Relaxed crystal structures

Pb5S2Br6 (C2/m), relaxed in HSE06+D3:
{"group": "C2/m", "cell": {"a": 13.474, "b": 4.241, "c": 13.88, "beta": 99.51}, "sites": [["Pb", "2a", 0, 0, 0], ["Pb", "4i", 0.1179, 0, 0.455], ["Pb", "4i", 0.2105, 0, 0.7727], ["S", "4i", 0.2792, 0, 0.6011], ["Br", "4i", 0.1242, 0, 0.1985], ["Br", "4i", 0.3643, 0, 0.0596], ["Br", "4i", 0.4243, 0, 0.3463]]}

BiSBr (Pnma), relaxed in HSE06+D3:
{"group": "Pnma", "cell": {"a": 8.033, "b": 4.015, "c": 9.615}, "sites": [["Bi", "4c", 0.1438, 0.25, 0.1314], ["S", "4c", 0.8341, 0.25, 0.0546], ["Br", "4c", 0.5086, 0.25, 0.8277]]}

Ag3SBr (Pm-3m), relaxed in HSE06+D3:
{"group": "Pm-3m", "cell": {"a": 4.812}, "sites": [["S", "1a", 0, 0, 0], ["Br", "1b", 0.5, 0.5, 0.5], ["Ag", "3d", 0.5, 0, 0]]}

Au3SBr (R3m), relaxed in HSE06+D3:
{"group": "R3m", "cell": {"a": 7.199, "c": 8.172}, "sites": [["Au", "9b", 0.4925, 0.5075, 0], ["S", "3a", 0, 0, 0.2004], ["Br", "3a", 0, 0, 0.8066]]}

Pt3S2Br2 (Immm), relaxed in HSE06+D3:
{"group": "Immm", "cell": {"a": 3.507, "b": 3.459, "c": 24.187}, "sites": [["Pt", "2a", 0, 0, 0], ["S", "4j", 0.5, 0, 0.0618], ["Pt", "4i", 0, 0, 0.3779], ["Br", "4j", 0.5, 0, 0.1941]]}

Pt2SBr2 (I-4m2), relaxed in HSE06+D3:
{"group": "I-4m2", "cell": {"a": 3.342, "c": 18.921}, "sites": [["S", "2a", 0, 0, 0], ["Pt", "4f", 0, 0.5, 0.0792], ["Br", "4e", 0, 0, 0.3187]]}

Pt2SBr2 (I-4m2), relaxed in HSE06+D3:
{"group": "I-4m2", "cell": {"a": 3.486, "c": 18.233}, "sites": [["S", "2a", 0, 0, 0], ["Pt", "4f", 0, 0.5, 0.0795], ["Br", "4e", 0, 0, 0.1746]]}

PtS (P42/mmc), relaxed in HSE06+D3:
{"group": "P4_2/mmc", "cell": {"a": 3.448, "c": 6.051}, "sites": [["Pt", "2c", 0, 0.5, 0], ["S", "2e", 0, 0, 0.25]]}

Pt4S3Br2 (I-4m2), relaxed in HSE06+D3:
{"group": "I-4m2", "cell": {"a": 3.469, "c": 30.312}, "sites": [["S", "2a", 0, 0, 0], ["Pt", "4f", 0, 0.5, 0.0498], ["S", "4e", 0, 0, 0.0994], ["Pt", "4f", 0, 0.5, 0.8526], ["Br", "4e", 0, 0, 0.2048]]}

Pt6S5Br2 (I-4m2), relaxed in HSE06+D3:
{"group": "I-4m2", "cell": {"a": 3.459, "c": 42.449}, "sites": [["S", "2a", 0, 0, 0], ["Pt", "4f", 0, 0.5, 0.0355], ["S", "4e", 0, 0, 0.0711], ["Pt", "4f", 0, 0.5, 0.8933], ["S", "4e", 0, 0, 0.1422], ["Pt", "4f", 0, 0.5, 0.1765], ["Br", "4e", 0, 0, 0.2176]]}

PbPtS (P213), relaxed in HSE06+D3:
{"group": "P2_13", "cell": {"a": 6.145}, "sites": [["Pt", "4a", 0.9773, 0.9773, 0.9773], ["Pb", "4a", 0.6282, 0.6282, 0.6282], ["S", "4a", 0.3802, 0.3802, 0.3802]]}

Pt6S5Br2 (Amm2), relaxed in HSE06+D3:
{"group": "Amm2", "cell": {"a": 3.456, "b": 3.459, "c": 43.225}, "sites": [["S", "2a", 0, 0, 0], ["S", "2a", 0, 0, 0.0698], ["S", "2a", 0, 0, 0.9301], ["S", "2a", 0, 0, 0.1397], ["S", "2a", 0, 0, 0.8603], ["Br", "2a", 0, 0, 0.2138], ["Br", "2a", 0, 0, 0.7862], ["Pt", "2a", 0, 0, 0.5349], ["Pt", "2a", 0, 0, 0.3951], ["Pt", "2a", 0, 0, 0.6734], ["Pt", "2b", 0.5, 0, 0.9651], ["Pt", "2b", 0.5, 0, 0.1048], ["Pt", "2b", 0.5, 0, 0.8266]]}

Pt6S5Br2 (Imm2), relaxed in HSE06+D3:
{"group": "Imm2", "cell": {"a": 3.448, "b": 3.431, "c": 43.065}, "sites": [["S", "2a", 0, 0, 0], ["S", "2a", 0, 0, 0.0706], ["S", "2a", 0, 0, 0.9297], ["Br", "2a", 0, 0, 0.1471], ["S", "2a", 0, 0, 0.8591], ["S", "2a", 0, 0, 0.2246], ["Br", "2a", 0, 0, 0.7849], ["Pt", "2b", 0, 0.5, 0.0353], ["Pt", "2b", 0, 0.5, 0.8944], ["Pt", "2b", 0, 0.5, 0.1907], ["Pt", "2b", 0, 0.5, 0.4649], ["Pt", "2b", 0, 0.5, 0.6047], ["Pt", "2b", 0, 0.5, 0.3253]]}
